Relaxed structures: Fm-3m Cu(100) on P42/mnm RuO2(110)

13 cells of Cu(100) on 4 of RuO2(110), with [05-1] along [1-12]; the film is strained by −1.8% and −3.3% in the plane and +3.2% along its normal. The learned potential PET-MAD placed the film on the substrate, for up to three pairs of terminations. DFT then relaxed up to 6 Å on each side of the interface, with the rest of the substrate held and the rest of the film rigid, and the same atoms of each slab alone.

The interface (Cu91O64Ru32), relaxed in r2SCAN+rVV10:
187
Lattice="6.2205 6.3195 0 -6.2205 6.3195 0 0 0 38.4" pbc="T T F"
O -0.004 0.005 7.12
O -3.115 6.324 7.12
O -0.004 6.324 7.12
O 3.106 6.324 7.12
O -1.554 1.961 8.244
O 1.556 1.961 8.244
O -1.553 4.363 8.242
O 1.558 4.363 8.242
Ru -4.668 6.321 8.212
Ru -1.557 6.321 8.212
Ru 1.553 6.32 8.212
Ru 4.663 6.321 8.212
O -1.554 8.28 8.244
O 1.556 8.28 8.244
O -1.553 10.682 8.242
O 1.558 10.682 8.242
Ru -3.108 3.162 8.388
Ru 0.002 3.162 8.388
Ru 3.112 3.162 8.388
Ru 0.002 9.482 8.388
O 0.002 0.001 9.502
O -3.109 6.321 9.502
O 0.002 6.321 9.502
O 3.112 6.321 9.502
O -0.001 3.159 10.257
O 3.109 3.159 10.257
O -0.001 9.479 10.257
O 3.109 9.479 10.257
Ru 0.001 0.002 11.441
Ru -3.109 6.322 11.441
Ru 0.001 6.322 11.441
Ru 3.112 6.322 11.441
Ru -1.555 3.16 11.471
Ru 1.555 3.16 11.471
O -4.664 5.1 11.458
O -1.553 5.1 11.458
O 1.557 5.1 11.458
O 4.667 5.1 11.458
O -4.664 7.54 11.456
O -1.554 7.54 11.456
O 1.556 7.54 11.456
O 4.667 7.54 11.456
Ru -1.555 9.48 11.471
Ru 1.555 9.48 11.471
O -3.11 3.16 12.691
O 0 3.16 12.691
O 3.11 3.16 12.691
O 0 9.479 12.691
O 0 0 13.392
O -3.11 6.319 13.392
O 0 6.319 13.392
O 3.11 6.319 13.392
O -1.556 1.93 14.626
O 1.553 1.932 14.615
Ru -3.11 3.159 14.613
Ru -0.005 3.156 14.601
Ru 3.11 3.159 14.589
O -1.556 4.382 14.622
O 1.554 4.384 14.616
Ru -1.558 6.318 14.64
Ru 1.557 6.321 14.64
O -1.554 8.254 14.616
O 1.556 8.256 14.622
Ru 0.004 9.483 14.601
O -1.554 10.706 14.615
O 1.556 10.708 14.627
Ru -4.668 6.322 14.655
Ru 4.667 6.316 14.655
O 0 0 15.899
O -3.104 6.307 15.876
O 0 6.319 15.851
O 3.104 6.332 15.876
O -0.021 3.136 16.512
O -3.111 3.16 16.541
O 3.11 3.159 16.486
O 0.02 9.503 16.512
Ru -1.548 3.161 17.731
Ru 1.561 3.153 17.675
Ru -1.561 9.485 17.675
Ru 1.547 9.477 17.731
Ru 0 0 17.85
O -1.535 5.084 17.816
O 1.535 5.073 17.765
O 4.642 5.093 17.806
Ru -3.079 6.341 17.826
Ru 0 6.319 17.795
Ru 3.079 6.298 17.826
O -4.643 7.545 17.806
O -1.536 7.565 17.765
O 1.534 7.554 17.816
O -4.641 5.105 17.979
O 4.641 7.534 17.979
O 0.074 3.021 18.985
O -3.111 3.159 18.996
O 3.11 3.159 18.956
O -0.074 9.617 18.985
Cu -4.649 5.552 20.107
Cu 4.646 7.087 20.108
Cu 0.728 1.514 20.229
Cu -0.732 11.125 20.228
Cu 2.97 4.503 20.331
Cu -2.973 8.135 20.331
Cu -2.298 5.825 20.411
Cu 2.294 6.812 20.41
Cu -1.904 3.391 20.516
Cu 0.487 4.032 20.512
Cu -0.002 6.319 20.515
Cu -0.491 8.606 20.512
Cu 1.901 9.247 20.515
Cu 3.875 5.831 22.133
Cu 6.218 6.319 22.05
Cu -3.879 6.807 22.133
Cu -0.487 2.401 22.227
Cu 1.914 2.906 22.182
Cu -3.362 4.41 22.226
Cu 3.357 8.228 22.226
Cu -1.918 9.732 22.181
Cu 0.482 10.237 22.227
Cu -0.954 4.851 22.293
Cu 1.486 5.341 22.258
Cu -1.49 7.297 22.258
Cu 0.949 7.787 22.293
Cu 0.948 1.441 24.016
Cu 2.894 4.371 24.037
Cu -4.799 5.366 24.028
Cu 4.794 7.272 24.028
Cu -2.898 8.267 24.037
Cu -0.953 11.197 24.016
Cu -1.917 3.391 24.053
Cu 0.497 3.872 24.057
Cu -2.415 5.841 24.056
Cu -0.002 6.319 24.066
Cu 2.41 6.797 24.056
Cu -0.501 8.766 24.056
Cu 1.913 9.247 24.053
Cu -0.481 2.43 25.875
Cu 1.912 2.916 25.875
Cu -3.352 4.375 25.875
Cu -0.959 4.861 25.875
Cu 1.433 5.347 25.875
Cu 3.826 5.833 25.875
Cu 6.218 6.319 25.875
Cu -3.83 6.805 25.875
Cu -1.438 7.291 25.875
Cu 0.955 7.777 25.875
Cu 3.347 8.264 25.875
Cu -1.916 9.722 25.875
Cu 0.476 10.208 25.875
Cu 0.955 1.459 27.689
Cu -1.916 3.404 27.689
Cu 0.477 3.89 27.689
Cu 2.869 4.376 27.689
Cu -4.787 5.348 27.689
Cu -2.394 5.834 27.689
Cu -0.002 6.32 27.689
Cu 2.391 6.806 27.689
Cu 4.783 7.292 27.689
Cu -2.873 8.265 27.689
Cu -0.48 8.751 27.689
Cu 1.912 9.237 27.689
Cu -0.959 11.181 27.689
Cu -0.482 2.429 29.517
Cu 1.911 2.915 29.517
Cu -3.353 4.374 29.517
Cu -0.96 4.86 29.517
Cu 1.432 5.346 29.517
Cu 3.825 5.832 29.517
Cu 6.217 6.318 29.517
Cu -3.831 6.804 29.517
Cu -1.439 7.29 29.517
Cu 0.954 7.777 29.517
Cu 3.346 8.263 29.517
Cu -1.917 9.721 29.517
Cu 0.475 10.207 29.517
Cu 0.954 1.458 31.297
Cu -1.917 3.402 31.297
Cu 0.476 3.888 31.297
Cu 2.868 4.374 31.297
Cu -4.788 5.347 31.297
Cu -2.395 5.833 31.297
Cu -0.003 6.319 31.297
Cu 2.39 6.805 31.297
Cu 4.782 7.291 31.297
Cu -2.874 8.263 31.297
Cu -0.481 8.749 31.297
Cu 1.911 9.236 31.297
Cu -0.96 11.18 31.297

The strained slab of Fm-3m Cu(100) alone (Cu91), relaxed in r2SCAN+rVV10:
91
Lattice="6.2205 6.3195 0 -6.2205 6.3195 0 0 0 24" pbc="T T F"
Cu 0.954 1.457 6.579
Cu -1.917 3.402 6.579
Cu 0.476 3.888 6.579
Cu 2.868 4.374 6.579
Cu -4.788 5.346 6.579
Cu -2.395 5.832 6.579
Cu -0.003 6.319 6.579
Cu 2.39 6.805 6.579
Cu 4.782 7.291 6.579
Cu -2.874 8.263 6.579
Cu -0.481 8.749 6.579
Cu 1.911 9.235 6.579
Cu -0.96 11.18 6.579
Cu -0.482 2.429 8.358
Cu 1.911 2.915 8.358
Cu -3.353 4.374 8.358
Cu -0.96 4.86 8.358
Cu 1.432 5.346 8.358
Cu 3.825 5.832 8.358
Cu 6.217 6.318 8.358
Cu -3.831 6.804 8.358
Cu -1.439 7.29 8.358
Cu 0.954 7.777 8.358
Cu 3.346 8.263 8.358
Cu -1.917 9.721 8.358
Cu 0.475 10.207 8.358
Cu 0.954 1.457 10.185
Cu -1.917 3.402 10.185
Cu 0.475 3.888 10.185
Cu 2.868 4.374 10.185
Cu -4.788 5.346 10.185
Cu -2.396 5.832 10.185
Cu -0.003 6.318 10.185
Cu 2.389 6.804 10.185
Cu 4.782 7.29 10.185
Cu -2.874 8.263 10.185
Cu -0.482 8.749 10.185
Cu 1.911 9.235 10.185
Cu -0.96 11.179 10.185
Cu -0.481 2.429 11.999
Cu 1.911 2.915 11.999
Cu -3.352 4.374 11.999
Cu -0.959 4.86 11.999
Cu 1.433 5.346 11.999
Cu 3.826 5.832 11.999
Cu 6.218 6.318 11.999
Cu -3.83 6.804 11.999
Cu -1.438 7.29 11.999
Cu 0.955 7.776 11.999
Cu 3.347 8.262 11.999
Cu -1.916 9.721 11.999
Cu 0.476 10.207 11.999
Cu 0.955 1.458 13.813
Cu -1.916 3.403 13.813
Cu 0.476 3.889 13.813
Cu 2.869 4.375 13.813
Cu -4.787 5.347 13.813
Cu -2.395 5.833 13.813
Cu -0.002 6.319 13.813
Cu 2.39 6.805 13.813
Cu 4.783 7.292 13.813
Cu -2.873 8.264 13.813
Cu -0.481 8.75 13.813
Cu 1.912 9.236 13.813
Cu -0.959 11.18 13.813
Cu -0.482 2.428 15.641
Cu 1.911 2.914 15.641
Cu -3.353 4.373 15.641
Cu -0.96 4.859 15.641
Cu 1.432 5.345 15.641
Cu 3.825 5.831 15.641
Cu 6.217 6.317 15.641
Cu -3.831 6.803 15.641
Cu -1.439 7.289 15.641
Cu 0.954 7.775 15.641
Cu 3.346 8.262 15.641
Cu -1.917 9.72 15.641
Cu 0.475 10.206 15.641
Cu 0.954 1.457 17.421
Cu -1.917 3.401 17.421
Cu 0.476 3.887 17.421
Cu 2.868 4.373 17.421
Cu -4.788 5.346 17.421
Cu -2.395 5.832 17.421
Cu -0.003 6.318 17.421
Cu 2.39 6.804 17.421
Cu 4.782 7.29 17.421
Cu -2.874 8.262 17.421
Cu -0.481 8.748 17.421
Cu 1.911 9.234 17.421
Cu -0.96 11.179 17.421
